Relaxed structures: Pm-3m NbIr3(110) on Fm-3m CeO2(110)

1 cell of NbIr3(110) on 1 of CeO2(110), with [001] along [1-10]; the film is strained by −1.4% and −1.4% in the plane and +0.9% along its normal. The learned potential PET-MAD placed the film on the substrate, for up to three pairs of terminations. DFT then relaxed up to 6 Å on each side of the interface, with the rest of the substrate held and the rest of the film rigid, and the same atoms of each slab alone.

The interface (10 Ce, 15 Ir, 5 Nb and 20 O atoms), relaxed in r2SCAN+rVV10:
50
Lattice="3.8341 0 0 0 5.4222 0 0 0 44.8" pbc="T T F"
O 0 1.415 6.661
O 3.826 3.987 6.665
Ce 1.918 2.706 6.789
Ce 0.001 5.419 8.424
O 1.92 1.36 8.536
O 1.917 4.057 8.536
O 0.001 1.354 10.452
Ce 1.918 2.711 10.496
O 3.833 4.06 10.451
Ce 0 0 12.36
O 1.917 1.355 12.36
O 1.917 4.067 12.36
O 0 1.355 14.277
Ce 1.917 2.711 14.277
O 0 4.067 14.277
Ce 0 0 16.194
O 1.917 1.355 16.194
O 1.917 4.067 16.194
O 0 1.355 18.111
Ce 1.917 2.711 18.111
O 0 4.067 18.111
Ce 0 0.002 20.004
O 1.917 1.365 20.056
O 1.917 4.072 20.068
Ce 1.916 2.703 21.917
O 3.833 1.338 21.985
O 3.834 4.059 22.054
Ce 3.832 0.018 23.823
O 1.916 1.498 23.942
O 1.916 4.032 24.227
Nb 1.915 2.495 25.726
Ir 1.914 5.177 26.062
Ir 3.831 1.103 27.196
Ir 3.831 3.754 27.189
Ir 1.914 2.442 28.628
Nb 1.914 5.148 28.653
Ir 3.831 1.085 30.015
Ir 3.831 3.784 30.019
Nb 1.914 2.439 31.403
Ir 1.914 5.151 31.403
Ir 3.831 1.084 32.792
Ir 3.831 3.795 32.788
Ir 1.914 2.441 34.157
Nb 1.914 5.152 34.189
Ir 3.831 1.088 35.535
Ir 3.832 3.79 35.537
Ir 1.917 5.152 36.892
Nb 1.915 2.442 37.019
Ir 0.001 1.093 38.192
Ir 3.833 3.789 38.191

The strained slab of Pm-3m NbIr3(110) alone (15 Ir and 5 Nb atoms), relaxed in r2SCAN+rVV10:
20
Lattice="3.8341 0 0 0 5.4222 0 0 0 25.6" pbc="T T F"
Nb 1.909 2.44 6.711
Ir 1.909 5.151 6.689
Ir 3.826 1.09 7.854
Ir 3.826 3.789 7.854
Ir 1.909 2.44 9.309
Nb 1.909 5.151 9.362
Ir 3.826 1.089 10.721
Ir 3.826 3.79 10.721
Nb 1.909 2.439 12.118
Ir 1.909 5.151 12.118
Ir 3.826 1.084 13.507
Ir 3.827 3.796 13.503
Ir 1.909 2.441 14.872
Nb 1.91 5.152 14.905
Ir 3.826 1.088 16.25
Ir 3.828 3.79 16.252
Ir 1.912 5.153 17.607
Nb 1.911 2.442 17.734
Ir 3.83 1.093 18.907
Ir 3.828 3.789 18.907

The interface (10 Ce, 15 Ir, 5 Nb and 20 O atoms), relaxed in r2SCAN+rVV10:
50
Lattice="3.8341 0 0 0 5.4222 0 0 0 44.8" pbc="T T F"
O 0 1.415 6.619
O 3.826 3.987 6.623
Ce 1.918 2.706 6.747
Ce 0.001 5.419 8.383
O 1.92 1.36 8.494
O 1.917 4.057 8.494
O 0.001 1.354 10.41
O 3.833 4.06 10.409
Ce 1.918 2.711 10.454
Ce 0 0 12.318
O 1.917 1.355 12.318
O 1.917 4.067 12.318
O 0 1.355 14.235
Ce 1.917 2.711 14.235
O 0 4.067 14.235
Ce 0 0 16.152
O 1.917 1.355 16.152
O 1.917 4.067 16.152
O 0 1.355 18.069
Ce 1.917 2.711 18.069
O 0 4.067 18.069
O 1.917 1.353 20.001
O 1.917 4.064 20.001
Ce 0 5.421 19.964
O 0 1.35 21.93
Ce 1.918 2.71 21.918
O 0 4.073 21.93
Ce 0.001 5.421 23.741
O 1.918 1.359 23.869
O 1.918 4.057 23.87
Ir 1.919 1.374 25.899
Ir 1.919 4.04 25.899
Nb 0.002 2.707 27.177
Ir 0.002 5.418 27.239
Ir 1.919 1.36 28.613
Ir 1.919 4.053 28.613
Ir 0.002 2.707 29.999
Nb 0.002 5.417 29.954
Ir 1.919 1.351 31.375
Ir 1.919 4.061 31.379
Nb 0.002 2.705 32.764
Ir 0.002 5.417 32.764
Ir 1.919 1.353 34.148
Ir 1.919 4.056 34.145
Nb 0.003 5.417 35.529
Ir 0.001 2.704 35.561
Ir 1.919 1.357 36.983
Ir 1.919 4.05 36.983
Nb 0.004 2.708 38.187
Ir 0.003 5.412 38.161

The strained slab of Pm-3m NbIr3(110) alone (15 Ir and 5 Nb atoms), relaxed in r2SCAN+rVV10:
20
Lattice="3.8341 0 0 0 5.4222 0 0 0 25.6" pbc="T T F"
Ir 1.919 1.368 6.681
Ir 1.919 4.039 6.681
Nb 0.002 2.703 7.889
Ir 0.002 5.414 7.965
Ir 1.919 1.343 9.366
Ir 1.919 4.063 9.366
Ir 0.002 2.703 10.729
Nb 0.002 5.414 10.697
Ir 1.919 1.347 12.095
Ir 1.919 4.058 12.099
Nb 0.002 2.702 13.484
Ir 0.002 5.414 13.484
Ir 1.919 1.35 14.868
Ir 1.919 4.052 14.865
Nb 0.003 5.413 16.249
Ir 0.001 2.7 16.281
Ir 1.919 1.353 17.702
Ir 1.919 4.047 17.703
Nb 0.004 2.704 18.907
Ir 0.003 5.409 18.881
